Relaxed point defects in MoAlB (Cmcm)

Each is one defect in a periodic cell, named by the atoms that it adds and removes. Nearby atoms may have rearranged, and its site needn't be the most stable one. Unless it was free, the lattice is the bulk crystal's, which may come from another functional.

One Al vacancy (Al23B24Mo24), relaxed in r2SCAN:
71
Lattice="-9.6079 0 0 4.804 6.988 6.1952 -4.804 6.988 -6.1952" pbc="T T T"
B -11.218 7.431 -5.421
B -7.998 7.431 -5.421
B -4.804 7.48 -5.421
B -11.217 6.501 -3.866
B -7.999 6.501 -3.866
B -4.804 6.488 -3.878
Mo -9.608 8.218 -3.88
Mo -6.401 8.186 -3.874
Mo -3.207 8.186 -3.874
Al -11.264 9.784 -2.384
Al -7.952 9.784 -2.384
Al -9.608 2.739 -2.312
Al -6.46 2.796 -2.262
Al -3.148 2.796 -2.262
Mo -9.608 5.748 -2.307
Mo -6.419 5.715 -2.297
Mo -3.189 5.715 -2.297
B -4.804 7.423 -2.329
B -11.215 7.457 -2.326
B -8.001 7.457 -2.326
Al -4.804 9.727 -2.335
Mo -8.011 1.198 -0.773
Mo -4.804 1.23 -0.766
Mo -1.597 1.198 -0.773
B -8.008 6.528 -0.774
B -4.804 6.505 -0.77
B -1.6 6.528 -0.774
Mo -6.402 8.229 -0.779
Mo -3.206 8.229 -0.779
Mo -9.608 8.272 -0.798
Al -9.608 11.165 -0.815
Al -6.391 11.191 -0.787
Al -3.217 11.191 -0.787
Al -4.804 4.198 -0.746
Al -8.168 4.131 -0.625
Al -1.44 4.131 -0.625
Al -6.43 2.746 0.774
Al -3.178 2.746 0.774
Mo -6.415 5.747 0.774
Mo -3.193 5.747 0.774
Mo 0 5.871 0.774
B -4.804 7.449 0.774
B -7.998 7.5 0.774
B -1.61 7.5 0.774
Al -8.004 9.782 0.774
Al -4.804 9.755 0.774
Al -1.604 9.782 0.774
Mo -8.01 12.695 0.774
Mo -4.804 12.718 0.774
Mo -1.598 12.695 0.774
Al -1.44 4.131 2.174
Al 1.44 4.131 2.174
Al -4.804 4.198 2.295
B -4.804 6.505 2.319
B -1.6 6.528 2.323
B 1.6 6.528 2.323
Mo -6.402 8.229 2.327
Mo -3.206 8.229 2.327
Mo 0 8.272 2.347
Al -6.391 11.191 2.336
Al -3.217 11.191 2.336
Al 0 11.165 2.364
Mo -6.419 5.715 3.846
Mo -3.189 5.715 3.846
Mo 0 5.748 3.856
B -4.804 7.423 3.878
B -1.607 7.457 3.875
B 1.607 7.457 3.875
B -4.804 6.488 5.426
B -1.609 6.501 5.415
B 1.609 6.501 5.415
